Relaxed crystal structures

Ti2GeSi3 (C2221), relaxed in r2SCAN:
{"group": "C222_1", "cell": {"a": 4.843, "b": 8.337, "c": 8.579}, "sites": [["Ti", "4a", 0.247, 0, 0], ["Ti", "4b", 0, 0.7512, 0.25], ["Ge", "4b", 0, 0.4149, 0.25], ["Si", "4b", 0, 0.0876, 0.25], ["Si", "8c", 0.244, 0.1638, 0.4967]]}

Ti16Ge8Si24C (P1), no spin, relaxed in r2SCAN:
{"group": "P1", "cell": {"a": 9.643, "b": 8.317, "c": 8.673, "alpha": 90.06, "beta": 90.02, "gamma": 89.88}, "sites": [["Ti", "1a", 0.1235, 0, 0], ["Ti", "1a", 0.6227, 0, 0.0051], ["Ti", "1a", 0.3713, 0.5041, 0.0074], ["Ti", "1a", 0.8746, 0.4996, 0.0068], ["Ti", "1a", 0.3689, 0.0014, 0.502], ["Ti", "1a", 0.8825, 0.0007, 0.5032], ["Ti", "1a", 0.1257, 0.5018, 0.5072], ["Ti", "1a", 0.625, 0.5009, 0.5054], ["Ti", "1a", 0.0035, 0.7613, 0.2592], ["Ti", "1a", 0.4957, 0.7528, 0.2578], ["Ti", "1a", 0.2462, 0.2408, 0.2593], ["Ti", "1a", 0.7523, 0.2505, 0.2587], ["Ti", "1a", -0.002, 0.2515, 0.7602], ["Ti", "1a", 0.4991, 0.2494, 0.7549], ["Ti", "1a", 0.2506, 0.7481, 0.761], ["Ti", "1a", 0.7484, 0.75, 0.7566], ["Ge", "1a", 0.0006, 0.4125, 0.2581], ["Ge", "1a", 0.4941, 0.4158, 0.2593], ["Ge", "1a", 0.7485, 0.9145, 0.2565], ["Ge", "1a", -0.0016, 0.5863, 0.7581], ["Ge", "1a", 0.5005, 0.5865, 0.7577], ["Ge", "1a", 0.2517, 0.0821, 0.7586], ["Ge", "1a", 0.7477, 0.0861, 0.7513], ["Ge", "1a", 0.6263, 0.3364, 1.004], ["Si", "1a", 0.2539, 0.9111, 0.2367], ["Si", "1a", 0.9971, 0.0891, 0.2378], ["Si", "1a", 0.4961, 0.0868, 0.2548], ["Si", "1a", 0.2482, 0.5997, 0.259], ["Si", "1a", 0.7498, 0.5886, 0.256], ["Si", "1a", -0.0041, 0.9171, 0.7599], ["Si", "1a", 0.4997, 0.9136, 0.7528], ["Si", "1a", 0.2506, 0.4137, 0.7583], ["Si", "1a", 0.751, 0.415, 0.7533], ["Si", "1a", 0.1321, 0.1863, 0.5283], ["Si", "1a", 0.6186, 0.1649, 0.5005], ["Si", "1a", 0.3714, 0.6633, 0.5061], ["Si", "1a", 0.869, 0.6641, 0.5029], ["Si", "1a", 0.3815, 0.8389, 0.999], ["Si", "1a", 0.8764, 0.8381, 1.0036], ["Si", "1a", 0.1286, 0.3397, 1.0047], ["Si", "1a", 0.3749, 0.1615, 0.0087], ["Si", "1a", 0.8724, 0.1609, 0.0017], ["Si", "1a", 0.1255, 0.6622, 0.011], ["Si", "1a", 0.6272, 0.6689, 0.0101], ["Si", "1a", 0.1121, 0.8173, 0.5324], ["Si", "1a", 0.6216, 0.8369, 0.5086], ["Si", "1a", 0.3733, 0.3395, 0.5106], ["Si", "1a", 0.8723, 0.3379, 0.5105], ["C", "1a", 0.1258, -0.0003, 0.3991]]}
